Relaxed surfaces of W3Fe2Si3 (P63/mcm)

Miller indices refer to the conventional cell with roughly a = 7.1 Å, c = 4.8 Å. A slab's termination, or an adsorbate's site, needn't be the most stable one. Unless it was free, the lattice is the bulk crystal's, which may come from another functional.

A (10-10) slab (8 Fe, 12 Si and 12 W atoms, net moment 20.1 μB), relaxed in r2SCAN:
32
Lattice="4.7685 0 0 0 7.0908 0 0 0 25.9042" pbc="T T F"
Si 1.192 2.051 7.348
Si 3.576 5.04 7.348
Fe 0 0 7.92
Fe 2.384 0 7.92
W 3.576 2.691 8.349
W 1.192 4.4 8.349
Si 3.576 0.67 9.907
W 1.192 1.866 9.883
W 3.576 5.225 9.883
Si 1.192 6.421 9.907
W 3.576 2.72 11.319
W 1.192 4.371 11.319
Fe 0 0 11.941
Fe 2.384 0 11.941
Si 1.192 2.09 12.396
Si 3.576 5.001 12.396
Si 3.576 1.455 13.508
Si 1.192 5.636 13.508
Fe 0 3.545 13.963
Fe 2.384 3.545 13.963
W 1.192 0.826 14.585
W 3.576 6.265 14.585
W 3.576 1.679 16.021
Si 1.192 2.875 15.997
Si 3.576 4.216 15.997
W 1.192 5.411 16.021
W 1.192 0.855 17.556
W 3.576 6.236 17.556
Fe 0 3.545 17.984
Fe 2.384 3.545 17.984
Si 3.576 1.495 18.556
Si 1.192 5.596 18.556

A (11-20) slab (12 Fe, 18 Si and 18 W atoms, net moment 28.5 μB), relaxed in r2SCAN:
48
Lattice="4.7685 0 0 0 12.2817 0 0 0 25.1994" pbc="T T F"
Si 3.576 2.538 7.549
Si 3.576 9.744 7.549
W 3.576 0 7.785
W 1.192 1.388 8.254
Si 3.576 6.141 8.345
W 1.192 10.894 8.254
Fe 2.406 4.053 9.093
Fe 4.746 4.053 9.093
Fe 2.406 8.228 9.093
Fe 4.746 8.228 9.093
Si 1.192 6.141 9.425
W 3.576 1.49 9.897
W 3.576 10.791 9.897
Si 1.192 2.52 10.517
Si 1.192 9.762 10.517
W 1.192 0 10.74
W 3.576 6.141 10.884
Si 3.576 3.657 11.233
Si 3.576 8.625 11.233
W 1.192 4.748 11.676
W 1.192 7.533 11.676
Si 3.576 0 11.945
Fe 0 2.041 12.6
Fe 2.384 2.041 12.6
Fe 0 10.24 12.6
Fe 2.384 10.24 12.6
Si 1.192 0 13.254
W 3.576 4.748 13.523
W 3.576 7.533 13.523
Si 1.192 3.657 13.967
Si 1.192 8.625 13.967
W 1.192 6.141 14.315
W 3.576 0 14.46
Si 3.576 2.52 14.682
Si 3.576 9.762 14.682
W 1.192 1.49 15.302
W 1.192 10.791 15.302
Si 3.576 6.141 15.774
Fe 0.022 4.053 16.106
Fe 2.362 4.053 16.106
Fe 0.022 8.228 16.106
Fe 2.362 8.228 16.106
W 3.576 1.388 16.946
Si 1.192 6.141 16.854
W 3.576 10.894 16.946
W 1.192 0 17.414
Si 1.192 2.538 17.651
Si 1.192 9.744 17.651

A (21-30) slab (20 Fe, 30 Si and 30 W atoms, net moment 48.8 μB), relaxed in r2SCAN:
80
Lattice="4.7685 0 0 0 18.7606 0 0 0 27.8214" pbc="T T F"
Si 3.576 15.635 7.33
W 3.576 13.179 8.017
Si 3.576 10.652 8.306
W 1.192 14.596 8.266
Fe 2.389 17.359 8.604
Fe 4.763 17.359 8.604
Si 1.192 0.727 8.696
W 1.192 11.917 8.777
Si 3.576 3.549 9.669
Si 3.576 7.277 9.712
W 3.576 1.018 9.841
W 3.576 15.003 9.859
Fe 2.406 9.457 10.095
Fe 4.747 9.457 10.095
Si 1.192 16.117 10.298
W 1.192 2.645 10.369
W 3.576 12.11 10.419
Si 3.576 17.39 10.7
Fe 2.397 5.357 10.804
Fe 4.755 5.357 10.804
Si 1.192 7.476 10.795
W 1.192 13.715 10.991
W 1.192 18.513 11.029
Si 1.192 11.215 11.225
W 3.576 2.934 12.11
Si 3.576 10.233 12.128
W 3.576 7.724 12.22
Si 3.576 13.943 12.172
Fe 2.388 16.068 12.421
Fe 4.764 16.068 12.421
Si 1.192 4.082 12.469
W 3.576 0.091 12.678
W 1.192 9.247 12.779
Si 3.576 5.321 12.971
W 1.192 1.665 13.158
W 1.192 6.494 13.243
Fe 2.388 12.062 13.201
Fe 4.765 12.062 13.201
Si 1.192 14.177 13.436
Si 1.192 17.906 13.474
Si 3.576 16.935 14.347
Si 3.576 1.903 14.385
Fe 0.003 4.018 14.62
Fe 2.381 4.018 14.62
W 3.576 9.586 14.578
W 3.576 14.416 14.663
Si 1.192 10.76 14.85
W 3.576 6.834 15.042
W 1.192 15.989 15.143
Fe 0.004 0.013 15.401
Fe 2.38 0.013 15.401
Si 3.576 11.999 15.353
Si 1.192 2.138 15.649
W 1.192 8.357 15.602
Si 1.192 5.848 15.693
W 1.192 13.147 15.712
Si 3.576 4.865 16.596
W 3.576 2.365 16.831
W 3.576 16.328 16.792
Si 3.576 8.604 17.026
Fe 0.013 10.723 17.018
Fe 2.371 10.723 17.018
Si 1.192 17.451 17.121
W 1.192 3.97 17.403
W 3.576 13.435 17.453
Si 3.576 18.724 17.524
Fe 0.021 6.623 17.727
Fe 2.363 6.623 17.727
W 1.192 1.078 17.963
W 1.192 15.062 17.981
Si 1.192 8.804 18.109
Si 1.192 12.532 18.152
W 3.576 4.164 19.044
Si 3.576 15.353 19.125
Fe 0.005 17.482 19.217
Fe 2.379 17.482 19.217
Si 1.192 5.429 19.515
W 3.576 1.485 19.555
W 1.192 2.901 19.804
Si 1.192 0.446 20.491

A (0001) slab (12 Fe, 18 Si and 18 W atoms, net moment 31 μB), relaxed in r2SCAN:
48
Lattice="7.0908 0 0 -3.5454 6.1408 0 0 0 29.0454" pbc="T T F"
Fe 0 4.094 7.504
Si 2.9 0.081 8.339
Si 5.571 2.471 8.339
Si 2.166 3.589 8.339
W 0.781 1.448 8.742
W -2.682 4.74 8.742
W 1.901 6.094 8.742
Fe 3.545 2.047 9.619
Fe 0 4.094 9.806
W -0.834 1.48 10.921
W 2.68 4.679 10.921
W -1.847 6.123 10.921
Si 4.172 0.022 10.967
Si 1.478 2.516 10.967
Si 4.986 3.602 10.967
Fe 3.545 2.047 12.102
Fe 0 4.094 12.177
Si 2.899 0.009 13.334
W 0.834 1.46 13.331
Si 5.633 2.506 13.334
Si 2.104 3.625 13.334
W -2.698 4.689 13.331
W 1.864 6.133 13.331
Fe 3.545 2.047 14.504
Fe 0 4.094 14.542
W 1.681 0.008 15.714
W 6.243 1.452 15.714
Si 1.441 2.515 15.712
Si -2.088 3.635 15.712
W 2.712 4.681 15.714
Si 0.646 6.131 15.712
Fe 3.545 2.047 16.868
Fe 0 4.094 16.944
W 5.392 0.018 18.124
W 0.865 1.462 18.124
Si -1.44 2.538 18.078
Si 2.067 3.624 18.078
W 4.379 4.661 18.124
Si -0.627 6.119 18.078
Fe 3.545 2.047 19.24
Fe 0 4.094 19.426
W 1.645 0.047 20.303
W 6.228 1.401 20.303
W 2.764 4.693 20.303
Si 1.38 2.552 20.707
Si -2.025 3.67 20.707
Si 0.646 6.06 20.707
Fe 3.545 2.047 21.541
